Relaxed surfaces of WCu2S4 (I-42m)

Miller indices refer to the conventional cell with roughly a = 5.4 Å, c = 9.3 Å. A slab's termination, or an adsorbate's site, needn't be the most stable one. Unless it was free, the lattice is the bulk crystal's, which may come from another functional.

A (001) slab (10 Cu, 20 S and 5 W atoms), relaxed in r2SCAN+rVV10 with the first 11 atoms held:
35
Lattice="5.3924 0 0 0 5.3924 0 0 0 36.708" pbc="T T F"
S 1.422 1.422 14.793
S 3.971 3.971 14.793
S 4.118 1.275 17.067
S 1.275 4.118 17.067
W 0 0 18.354
Cu 2.696 0 18.354
Cu 0 2.696 18.354
S 1.275 1.275 19.641
S 4.118 4.118 19.641
S 3.971 1.422 21.915
S 1.422 3.971 21.915
S 4.101 1.292 7.122
S 1.292 4.101 7.122
W 0 0 8.404
Cu 2.696 0 8.419
Cu 0 2.696 8.419
S 1.285 1.285 9.703
S 4.108 4.108 9.703
S 3.992 1.4 12.206
S 1.4 3.992 12.206
Cu 2.696 0 13.5
Cu 0 2.696 13.5
W 2.696 2.696 13.481
Cu 2.696 0 23.208
Cu 0 2.696 23.208
W 2.696 2.696 23.227
S 1.4 1.4 24.502
S 3.992 3.992 24.502
S 4.108 1.285 27.005
S 1.285 4.108 27.005
W 0 0 28.304
Cu 2.696 0 28.289
Cu 0 2.696 28.289
S 1.292 1.292 29.586
S 4.101 4.101 29.586
